Relaxed structures from a DFT study of a Si dangling bond (backed by three O) near the interface of SiO2 on Si(001)

They can include metastable forms and reference structures, such as a clean host or a free molecule. Learned potentials proposed many of the starting structures, and made any amorphous part.

A reaction's end (H7O86Si166, net moment 1 μB), relaxed in r2SCAN:
259
Lattice="12.1738 0 0 0 12.1738 0 -0.3008 0.1299 29.8115" pbc="T T T"
O 0.973 8.327 0.003
O 5.978 6.07 0.104
Si 9.365 11.25 0.111
O 3.817 1.389 0.213
Si 2.468 8.95 0.406
Si 2.266 0.923 0.541
O 10.424 10.09 0.479
Si 4.489 5.552 0.64
Si 11.734 7.677 0.634
Si 7.121 10.566 0.63
Si 5.295 1.922 0.7
Si 11.914 3.91 0.732
Si 7.466 6.617 0.673
Si 9.566 3.284 0.894
O 9.884 0.306 1.013
Si 2.328 10.982 1.683
Si 3.524 7.34 1.826
Si 6.119 0.08 1.925
Si 1.121 2.434 1.95
Si 7.209 8.589 1.933
Si 10.913 9.432 1.924
Si 8.419 4.965 2.036
Si 12.107 5.868 1.985
Si 4.827 3.737 2.072
Si 9.667 1.395 2.219
Si 4.179 11.561 3.149
Si 5.331 8.01 3.243
Si 0.52 10.418 3.166
Si 2.924 3.141 3.317
Si 1.77 6.641 3.262
Si 9.045 9.094 3.332
Si 7.81 0.69 3.436
Si 6.648 4.285 3.412
Si 10.253 5.555 3.388
Si 11.587 1.783 3.45
Si 1.129 8.55 4.545
Si 3.549 1.221 4.565
Si 5.997 6.18 4.645
Si 4.756 9.805 4.632
Si 10.88 3.679 4.696
Si 2.368 4.918 4.725
Si 8.446 10.962 4.672
Si -0.045 12.111 4.725
Si 7.208 2.482 4.791
Si 9.656 7.344 4.762
Si 1.783 0.61 6.021
Si 5.335 1.835 6.024
Si 4.205 5.53 6.042
Si 11.525 7.972 6.022
Si 2.933 9.157 5.976
Si 6.598 10.37 6.015
Si 10.264 11.558 6.05
Si 9.068 3.074 6.082
Si 0.524 4.307 6.05
Si 7.804 6.737 6.062
Si 9.671 1.23 7.402
Si 1.145 2.456 7.372
Si 4.778 3.677 7.386
Si 8.431 4.904 7.417
Si -0.071 6.136 7.395
Si 3.569 7.355 7.382
Si 7.207 8.561 7.413
Si 10.881 9.757 7.422
Si 2.359 10.967 7.385
Si 5.987 12.196 7.383
Si 7.824 0.639 8.738
Si 11.496 1.858 8.748
Si 2.958 3.08 8.744
Si 6.601 4.273 8.762
Si 10.271 5.524 8.753
Si 1.754 6.727 8.752
Si 5.389 7.94 8.772
Si 9.044 9.146 8.777
Si 0.532 10.395 8.762
Si 4.173 11.574 8.752
Si -0.074 0.054 10.122
Si 3.562 1.247 10.097
Si 7.233 2.459 10.119
Si 10.898 3.694 10.111
Si 2.373 4.9 10.117
Si 5.987 6.095 10.137
Si 9.637 7.306 10.141
Si 1.124 8.55 10.099
Si 4.785 9.767 10.123
Si 8.435 10.998 10.106
Si 1.746 0.662 11.488
Si 5.391 1.847 11.452
Si 9.062 3.104 11.472
Si 0.567 4.278 11.478
Si 4.169 5.496 11.526
Si 7.814 6.681 11.514
Si 11.479 7.927 11.464
Si 2.948 9.138 11.45
Si 6.61 10.397 11.469
Si 10.259 11.627 11.462
Si 9.68 1.299 12.828
Si -0.034 6.103 12.818
Si 7.187 8.55 12.796
Si 10.831 9.768 12.776
Si 2.332 10.962 12.777
Si 5.995 12.225 12.836
Si 1.185 2.485 12.899
Si 4.807 3.639 12.857
Si 8.445 4.866 12.924
Si 3.531 7.348 12.863
Si 8.989 9.199 14.129
Si 0.499 10.326 14.099
Si 4.14 11.553 14.142
Si 7.829 0.749 14.168
Si 11.495 1.903 14.221
Si 10.355 5.512 14.194
Si 5.373 7.98 14.177
Si 3.05 3.012 14.295
Si 6.579 4.228 14.287
Si 1.736 6.697 14.261
Si 9.719 7.402 15.444
Si 8.367 11.068 15.447
Si -0.1 12.154 15.43
Si 5.977 6.165 15.502
Si 3.589 1.103 15.638
Si 10.924 3.714 15.647
Si 2.505 4.89 15.613
Si 1.05 8.547 15.57
Si 4.773 9.784 15.564
Si 7.154 2.396 15.757
Si 7.943 6.593 16.665
Si 10.278 11.441 16.733
Si 1.773 0.105 16.821
Si 2.829 9.355 16.834
Si 6.441 10.93 16.791
Si 8.892 3.556 16.901
Si 0.683 4.324 16.939
Si 11.248 8.462 16.896
Si 5.541 1.054 17.006
Si 4.306 5.573 17.03
O 8.294 5.067 17.149
O 10.727 9.957 17.267
O 2.322 10.824 17.338
O 0.403 5.785 17.607
H 4.797 4.349 17.733
H 10.035 0.151 17.904
O 7.846 7.627 17.924
O 1.261 0.768 18.217
O 1.036 3.355 18.209
O 3.064 8.423 18.177
O 6.888 10.163 18.188
O 9.239 3.105 18.44
O 11.344 7.846 18.407
Si 4.141 7.301 18.667
Si 7.027 8.679 18.828
Si 11.717 6.348 18.852
O 10.378 5.471 19.002
O 5.534 8.079 18.977
Si 1.583 2.098 19.061
Si 4.61 1.361 19.204
O 3.195 2.197 19.246
Si 9.674 4.153 19.609
O 4.341 12.025 19.795
H 11.805 10.175 19.949
O 3.713 6.716 20.145
O 5.619 2.149 20.201
O 0.434 6.334 20.18
O 7.832 8.816 20.22
O 8.4 4.642 20.446
H 0.174 10.465 20.366
O 0.791 1.983 20.469
O 10.767 3.425 20.514
O 6.066 5.722 20.804
Si 3.467 11.392 21.044
O 10.589 0.88 21.145
O 8.001 1.479 21.075
H 2.406 7.977 21.105
O 8.711 11.152 21.127
Si 11.538 2.201 21.2
Si 4.701 6.357 21.401
Si 6.553 2.036 21.517
Si 7.268 4.93 21.536
Si 8.127 9.702 21.542
Si 9.107 0.447 21.65
Si 0.55 6.931 21.674
O 4.228 10.109 21.683
O 1.736 8.019 21.795
O 6.729 3.522 22.135
O 11.328 7.634 22.064
O 3.348 0.36 22.197
O 5.063 7.702 22.21
O 3.999 5.244 22.335
O 6.734 9.817 22.342
O 9.214 9.04 22.516
O 5.865 1.073 22.636
O 0.783 5.656 22.644
Si 5.243 9.259 22.602
O 11.776 2.649 22.736
O 7.776 5.849 22.771
Si 4.339 1.136 23.209
O 3.902 2.685 23.175
O 9.968 4.576 23.206
Si 10.401 8.235 23.227
O 9.018 0.538 23.267
Si 3.876 4.231 23.592
Si 10.995 3.512 23.862
Si 8.954 5.655 23.865
O 9.738 7.042 24.112
Si 1.075 5.298 24.184
O 11.297 9.148 24.228
O 4.979 9.43 24.199
O 2.455 4.492 24.304
O 11.29 0.237 24.462
Si 9.84 0.935 24.592
O 4.245 0.446 24.679
O -0.097 4.323 24.749
O 5.045 4.509 24.685
O 10.087 2.523 24.757
O 1.139 6.665 25.028
O 1.694 11.995 24.959
O 4.804 7.05 25.134
O 8.385 5.112 25.267
Si 5.434 8.503 25.454
O 7.061 8.489 25.602
Si 0.217 12.159 25.605
Si 11.181 9.378 25.837
Si 3.084 12.274 25.756
O 9.054 0.442 25.892
Si 4.945 5.618 25.863
O 9.587 9.427 26.093
O -0.244 10.753 26.303
Si 1.118 7.374 26.478
O 2.262 8.519 26.501
O 0.313 1.32 26.563
O 11.864 8.135 26.64
Si 8.072 9.261 26.616
O 2.91 1.393 26.726
Si 7.748 5.072 26.744
O 3.309 11.002 26.724
O 3.675 5.251 26.771
O 6.279 5.744 26.755
O 7.451 10.746 26.815
O 4.82 8.972 26.883
O 7.457 3.548 27.182
Si 8.272 12.091 27.182
Si 3.323 9.477 27.254
Si 1.558 1.926 27.454
O 1.75 3.547 27.615
O 1.381 6.205 27.59
O 7.265 1.03 27.759
Si 2.475 5.005 27.813
O 8.733 5.869 27.76
O 8.171 8.467 28.019
Si 7.283 2.512 28.402
O 9.322 11.727 28.357
Si 8.74 7.149 28.79
O 3.02 9.384 28.844
O 1.274 1.207 28.881
H -0.16 4.279 29.135
O 5.892 2.612 29.242
H 6.032 10.48 29.198
O 8.561 2.792 29.347
O 3.157 5.154 29.278
O 10.27 7.42 29.322

A reaction's end (H7O86Si166, net moment 1 μB), relaxed in r2SCAN:
259
Lattice="12.1738 0 0 0 12.1738 0 -0.3008 0.1299 29.8115" pbc="T T T"
O 0.974 8.327 0.002
O 5.979 6.069 0.104
Si 9.366 11.25 0.11
O 3.817 1.388 0.213
Si 2.469 8.95 0.406
Si 2.267 0.924 0.541
O 10.425 10.09 0.478
Si 4.49 5.551 0.64
Si 11.735 7.677 0.633
Si 7.121 10.566 0.629
Si 5.295 1.921 0.7
Si 11.915 3.909 0.732
Si 7.467 6.617 0.673
Si 9.566 3.284 0.893
O 9.884 0.306 1.012
Si 2.329 10.982 1.683
Si 3.525 7.34 1.825
Si 6.12 0.079 1.926
Si 7.21 8.589 1.933
Si 10.914 9.432 1.923
Si 1.121 2.434 1.95
Si 8.42 4.965 2.036
Si 12.108 5.869 1.984
Si 4.827 3.736 2.072
Si 9.667 1.395 2.219
Si 4.179 11.56 3.149
Si 5.331 8.009 3.243
Si 0.52 10.417 3.165
Si 2.924 3.14 3.317
Si 1.771 6.641 3.261
Si 9.046 9.094 3.332
Si 7.81 0.689 3.435
Si 6.649 4.284 3.413
Si 10.253 5.555 3.388
Si 11.587 1.783 3.45
Si 1.129 8.55 4.545
Si 3.55 1.22 4.565
Si 5.997 6.179 4.645
Si 4.756 9.804 4.632
Si 10.88 3.679 4.696
Si 2.369 4.918 4.725
Si 8.446 10.962 4.672
Si -0.044 12.11 4.725
Si 7.209 2.482 4.791
Si 9.656 7.344 4.762
Si 1.783 0.61 6.021
Si 5.335 1.835 6.024
Si 0.524 4.306 6.05
Si 4.205 5.529 6.042
Si 11.526 7.972 6.022
Si 2.934 9.157 5.976
Si 6.599 10.369 6.014
Si 10.265 11.557 6.05
Si 9.068 3.073 6.082
Si 7.805 6.737 6.062
Si 9.672 1.229 7.402
Si 1.145 2.455 7.372
Si 4.779 3.677 7.386
Si 8.431 4.904 7.417
Si -0.071 6.136 7.395
Si 3.569 7.354 7.382
Si 7.207 8.56 7.413
Si 10.881 9.756 7.422
Si 2.36 10.966 7.385
Si 5.988 12.195 7.383
Si 7.824 0.639 8.738
Si 11.496 1.858 8.748
Si 2.958 3.079 8.744
Si 6.602 4.273 8.762
Si 10.272 5.523 8.753
Si 1.755 6.727 8.752
Si 5.39 7.939 8.772
Si 9.044 9.145 8.777
Si 0.532 10.394 8.762
Si 4.174 11.573 8.752
Si -0.074 0.053 10.123
Si 3.562 1.246 10.097
Si 7.233 2.459 10.119
Si 10.898 3.693 10.111
Si 2.373 4.899 10.117
Si 5.987 6.094 10.137
Si 9.638 7.305 10.141
Si 1.124 8.549 10.099
Si 4.786 9.766 10.123
Si 8.435 10.998 10.106
Si 2.948 9.138 11.45
Si 1.747 0.661 11.488
Si 5.392 1.846 11.453
Si 9.062 3.104 11.472
Si 0.567 4.278 11.479
Si 4.17 5.496 11.526
Si 7.815 6.679 11.514
Si 11.479 7.926 11.464
Si 6.61 10.396 11.469
Si 10.259 11.626 11.462
Si 9.68 1.298 12.829
Si -0.034 6.102 12.819
Si 7.187 8.549 12.797
Si 10.831 9.767 12.776
Si 2.333 10.961 12.777
Si 5.995 12.224 12.836
Si 1.186 2.484 12.899
Si 4.807 3.638 12.857
Si 8.445 4.865 12.926
Si 3.532 7.348 12.863
Si 8.99 9.197 14.13
Si 0.499 10.325 14.098
Si 4.14 11.552 14.142
Si 7.828 0.748 14.169
Si 11.496 1.903 14.219
Si 10.355 5.512 14.196
Si 5.373 7.979 14.177
Si 3.05 3.012 14.295
Si 6.578 4.226 14.289
Si 1.736 6.697 14.26
Si 9.721 7.402 15.449
Si 8.368 11.066 15.446
Si -0.1 12.154 15.428
Si 5.976 6.164 15.503
Si 3.59 1.102 15.639
Si 10.924 3.712 15.646
Si 2.506 4.891 15.613
Si 1.051 8.547 15.57
Si 4.774 9.783 15.563
Si 7.152 2.392 15.759
Si 7.943 6.59 16.665
Si 10.279 11.441 16.732
Si 1.773 0.106 16.819
Si 2.829 9.355 16.833
Si 6.442 10.927 16.791
Si 8.892 3.553 16.901
Si 0.683 4.324 16.937
Si 11.251 8.466 16.901
Si 5.54 1.049 17.009
Si 4.305 5.574 17.031
O 8.292 5.063 17.146
O 10.732 9.961 17.27
O 2.322 10.824 17.338
O 0.401 5.784 17.605
H 4.795 4.35 17.735
H 10.034 0.156 17.899
O 7.845 7.622 17.926
O 1.259 0.769 18.216
O 1.041 3.356 18.206
O 3.065 8.426 18.178
O 6.89 10.16 18.188
O 9.239 3.104 18.44
O 11.352 7.849 18.411
Si 4.141 7.303 18.669
Si 11.714 6.347 18.85
Si 7.028 8.677 18.83
O 10.371 5.474 18.993
O 5.534 8.08 18.98
Si 1.585 2.098 19.059
Si 4.611 1.352 19.21
O 3.197 2.192 19.247
Si 9.673 4.155 19.606
O 4.338 12.025 19.811
O 3.711 6.72 20.148
O 5.62 2.148 20.2
O 0.425 6.322 20.182
O 7.834 8.814 20.221
O 8.4 4.643 20.445
O 0.792 1.986 20.467
O 10.77 3.431 20.51
H 2.139 11.01 20.583
O 6.065 5.721 20.802
O 10.588 0.885 21.135
O 8 1.477 21.074
H 2.407 7.963 21.107
O 8.719 11.15 21.124
Si 3.468 11.394 21.053
Si 11.539 2.206 21.195
Si 4.703 6.359 21.402
Si 6.553 2.035 21.517
Si 7.267 4.929 21.534
Si 8.126 9.704 21.541
Si 9.11 0.447 21.647
Si 0.541 6.931 21.671
O 4.211 10.102 21.684
O 1.717 8.031 21.776
H -0.115 10.608 21.769
O 6.73 3.521 22.133
O 11.318 7.634 22.061
O 3.347 0.356 22.205
O 5.068 7.705 22.207
O 4 5.247 22.336
O 6.726 9.831 22.329
O 9.203 9.04 22.524
O 5.865 1.073 22.637
O 0.783 5.663 22.646
Si 5.239 9.265 22.595
O 11.774 2.65 22.733
O 7.774 5.848 22.77
Si 4.339 1.136 23.209
O 3.903 2.686 23.171
O 9.966 4.575 23.206
Si 10.395 8.235 23.228
O 9.024 0.537 23.263
Si 3.876 4.231 23.591
Si 10.994 3.513 23.86
Si 8.952 5.654 23.864
O 9.736 7.041 24.113
Si 1.075 5.3 24.185
O 11.296 9.143 24.23
O 4.981 9.433 24.195
O 2.454 4.491 24.302
O 11.293 0.237 24.461
Si 9.843 0.934 24.59
O 4.248 0.45 24.681
O -0.097 4.324 24.747
O 5.044 4.509 24.685
O 10.088 2.522 24.756
O 1.14 6.664 25.032
O 1.696 11.995 24.959
O 4.805 7.051 25.129
O 8.382 5.11 25.266
Si 5.434 8.505 25.45
O 7.062 8.49 25.599
Si 0.22 12.159 25.605
Si 11.181 9.377 25.838
Si 3.087 12.275 25.757
O 9.056 0.44 25.889
Si 4.944 5.62 25.861
O 9.587 9.428 26.094
O -0.243 10.752 26.301
Si 1.118 7.375 26.481
O 2.262 8.52 26.502
O 0.314 1.319 26.563
O 11.864 8.135 26.643
Si 8.072 9.261 26.616
O 2.911 1.394 26.728
Si 7.746 5.072 26.744
O 3.311 11.004 26.725
O 3.673 5.256 26.769
O 6.278 5.746 26.754
O 7.451 10.747 26.815
O 4.82 8.972 26.879
O 7.454 3.55 27.183
Si 8.274 12.091 27.18
Si 3.325 9.478 27.254
Si 1.558 1.927 27.455
O 1.751 3.548 27.614
O 1.381 6.207 27.594
O 7.266 1.031 27.756
Si 2.475 5.006 27.814
O 8.733 5.87 27.758
O 8.17 8.467 28.019
Si 7.284 2.512 28.402
O 9.323 11.727 28.356
Si 8.74 7.149 28.789
O 3.023 9.384 28.844
O 1.273 1.209 28.882
H -0.159 4.278 29.135
O 5.893 2.61 29.242
H 6.032 10.48 29.198
O 8.562 2.792 29.346
O 3.16 5.153 29.278
O 10.27 7.421 29.321

A reaction's end (H7O86Si166, net moment 1 μB), relaxed in r2SCAN:
259
Lattice="12.1738 0 0 0 12.1738 0 -0.3008 0.1299 29.8115" pbc="T T T"
O 5.981 6.072 0.098
Si 9.359 11.25 0.121
O 3.811 1.394 0.199
Si 2.465 8.95 0.43
O 10.421 10.092 0.481
Si 2.264 0.926 0.553
Si 11.736 7.682 0.637
Si 7.115 10.569 0.638
Si 5.289 1.922 0.702
Si 11.911 3.908 0.737
Si 4.497 5.556 0.654
Si 7.465 6.618 0.687
Si 9.563 3.288 0.896
O 9.882 0.319 0.997
Si 2.325 10.985 1.693
Si 3.524 7.339 1.839
Si 6.114 0.083 1.931
Si 7.205 8.592 1.939
Si 10.913 9.434 1.929
Si 1.121 2.437 1.957
Si 8.418 4.965 2.043
Si 12.106 5.87 1.983
Si 4.827 3.736 2.077
Si 9.664 1.398 2.218
Si 0.515 10.418 3.172
Si 4.176 11.561 3.155
Si 2.924 3.14 3.322
Si 1.765 6.639 3.266
Si 5.331 8.009 3.251
Si 9.044 9.093 3.335
Si 7.81 0.69 3.436
Si 6.647 4.285 3.419
Si 10.254 5.555 3.392
Si 11.582 1.783 3.452
Si 1.126 8.548 4.549
Si 3.548 1.221 4.572
Si 4.754 9.804 4.639
Si 10.881 3.678 4.7
Si 2.366 4.916 4.73
Si 5.995 6.179 4.653
Si 8.443 10.962 4.675
Si -0.048 12.111 4.729
Si 7.209 2.481 4.796
Si 9.653 7.343 4.765
Si 1.781 0.609 6.025
Si 5.336 1.832 6.03
Si 4.203 5.528 6.047
Si 11.523 7.971 6.026
Si 2.931 9.153 5.98
Si 6.597 10.367 6.02
Si 9.068 3.072 6.087
Si 0.524 4.303 6.056
Si 7.803 6.734 6.069
Si 10.262 11.556 6.054
Si 9.67 1.227 7.404
Si 1.145 2.452 7.377
Si 4.778 3.675 7.386
Si 8.431 4.902 7.421
Si -0.073 6.135 7.396
Si 3.566 7.352 7.383
Si 7.204 8.558 7.414
Si 10.879 9.754 7.425
Si 2.358 10.964 7.383
Si 5.989 12.193 7.385
Si 7.824 0.635 8.743
Si 2.958 3.074 8.747
Si 11.494 1.854 8.752
Si 6.601 4.269 8.764
Si 10.272 5.52 8.758
Si 1.751 6.725 8.754
Si 5.387 7.935 8.772
Si 9.041 9.142 8.778
Si 0.532 10.392 8.763
Si 4.172 11.57 8.751
Si -0.075 0.049 10.125
Si 3.561 1.24 10.101
Si 7.233 2.455 10.123
Si 10.897 3.69 10.114
Si 2.369 4.896 10.118
Si 5.985 6.09 10.14
Si 9.639 7.304 10.144
Si 1.121 8.547 10.101
Si 4.782 9.762 10.125
Si 8.436 10.993 10.11
Si 1.746 0.656 11.49
Si 5.392 1.838 11.453
Si 9.063 3.095 11.473
Si 0.564 4.271 11.479
Si 4.167 5.49 11.524
Si 7.813 6.675 11.511
Si 11.479 7.925 11.468
Si 2.946 9.134 11.452
Si 6.609 10.389 11.467
Si 10.261 11.617 11.463
Si 9.685 1.287 12.828
Si 4.801 3.63 12.849
Si -0.035 6.098 12.816
Si 7.188 8.543 12.793
Si 10.834 9.764 12.787
Si 2.328 10.957 12.78
Si 5.996 12.216 12.835
Si 1.181 2.478 12.901
Si 8.447 4.862 12.918
Si 3.53 7.341 12.86
Si 8.988 9.188 14.135
Si 0.501 10.325 14.119
Si 4.14 11.542 14.142
Si 7.833 0.729 14.169
Si 11.497 1.888 14.23
Si 10.353 5.51 14.193
Si 5.373 7.971 14.171
Si 3.046 3.004 14.295
Si 6.574 4.222 14.272
Si 1.735 6.689 14.262
Si 5.981 6.155 15.491
Si 9.722 7.394 15.454
Si 8.374 11.054 15.457
Si -0.1 12.15 15.463
Si 3.573 1.091 15.638
Si 10.912 3.706 15.634
Si 2.501 4.883 15.611
Si 1.051 8.535 15.575
Si 4.774 9.771 15.563
Si 7.163 2.391 15.733
Si 7.943 6.575 16.659
Si 1.784 0.073 16.845
Si 2.836 9.334 16.83
Si 6.442 10.909 16.789
Si 10.276 11.425 16.752
Si 8.884 3.547 16.889
Si 0.67 4.298 16.911
Si 11.252 8.459 16.902
Si 5.553 1.039 16.956
Si 4.313 5.561 17.018
O 8.279 5.052 17.169
O 10.739 9.951 17.31
O 2.333 10.793 17.39
O 0.401 5.734 17.638
H 4.809 4.358 17.759
H 10.023 0.131 17.927
O 7.832 7.608 17.928
O 1.017 3.287 18.166
O 3.082 8.425 18.2
O 6.864 10.154 18.212
O 1.33 0.687 18.306
O 9.225 3.082 18.434
O 11.363 7.83 18.415
Si 4.154 7.286 18.654
Si 11.69 6.321 18.843
Si 7.028 8.663 18.828
O 10.33 5.474 18.991
O 5.538 8.062 19.034
Si 4.629 1.423 19.119
Si 1.587 2.085 19.056
O 3.203 2.213 19.267
Si 9.661 4.136 19.588
O 4.317 12.038 19.762
O 3.703 6.699 20.143
O 5.627 2.118 20.19
O 0.366 6.276 20.201
O 7.854 8.804 20.218
H 2.135 11.145 20.227
O 0.81 1.98 20.481
O 10.778 3.423 20.485
O 8.396 4.59 20.466
O 6.062 5.684 20.798
H 2.09 10.639 20.816
H 2.423 7.828 20.992
O 7.996 1.455 21.088
O 8.742 11.146 21.13
Si 3.782 11.475 21.13
O 10.604 0.886 21.154
Si 11.547 2.218 21.192
Si 4.702 6.328 21.38
Si 6.554 2.025 21.508
Si 7.266 4.904 21.543
Si 8.143 9.699 21.526
Si 0.526 6.981 21.635
O 1.705 8.1 21.584
Si 9.127 0.443 21.66
O 4.217 10.071 21.674
O 11.333 7.724 22.047
O 6.708 3.498 22.148
O 3.327 0.344 22.223
O 5.072 7.68 22.189
O 3.989 5.241 22.332
O 6.714 9.85 22.284
O 5.816 1.041 22.598
O 9.177 9.042 22.556
Si 5.28 9.21 22.61
O 11.788 2.676 22.725
O 0.819 5.766 22.659
O 7.757 5.838 22.773
O 3.876 2.694 23.177
O 9.941 4.562 23.187
Si 10.395 8.251 23.239
O 9.029 0.538 23.273
Si 4.331 1.168 23.256
Si 3.853 4.25 23.602
Si 10.991 3.527 23.851
Si 8.945 5.649 23.863
O 9.756 7.025 24.089
Si 1.066 5.35 24.191
O 11.292 9.156 24.243
O 4.991 9.419 24.185
O 2.427 4.503 24.292
O 11.309 0.246 24.456
Si 9.855 0.937 24.6
O 4.237 0.447 24.692
O -0.12 4.376 24.722
O 5.025 4.511 24.688
O 10.103 2.527 24.752
O 1.701 11.991 24.973
O 1.153 6.693 25.059
O 4.801 7.053 25.122
O 8.379 5.118 25.267
Si 5.437 8.498 25.466
O 7.061 8.496 25.597
Si 0.219 12.169 25.617
Si 3.078 12.278 25.792
O 9.074 0.44 25.896
Si 4.935 5.625 25.87
Si 11.174 9.387 25.857
O 9.58 9.428 26.093
O -0.252 10.765 26.31
Si 1.118 7.393 26.516
O 2.259 8.542 26.521
O 0.319 1.334 26.56
Si 8.066 9.269 26.628
O 2.909 1.41 26.733
O 6.274 5.757 26.745
O 11.86 8.149 26.657
O 3.325 11.009 26.745
Si 7.745 5.082 26.752
O 3.655 5.27 26.762
O 7.447 10.758 26.795
O 4.818 8.976 26.881
O 7.442 3.561 27.18
Si 8.275 12.096 27.187
Si 3.328 9.483 27.286
Si 1.555 1.941 27.474
O 1.747 3.561 27.611
O 1.379 6.22 27.616
O 7.268 1.046 27.736
Si 2.472 5.016 27.831
O 8.729 5.889 27.753
O 8.159 8.473 28.022
Si 7.279 2.52 28.405
O 9.315 11.716 28.357
Si 8.738 7.158 28.805
O 1.269 1.209 28.884
O 3.034 9.386 28.866
H -0.165 4.273 29.137
O 5.883 2.606 29.233
H 6.039 10.489 29.197
O 8.559 2.804 29.337
O 3.172 5.156 29.279
O 10.272 7.436 29.312
O 0.675 8.459 29.806
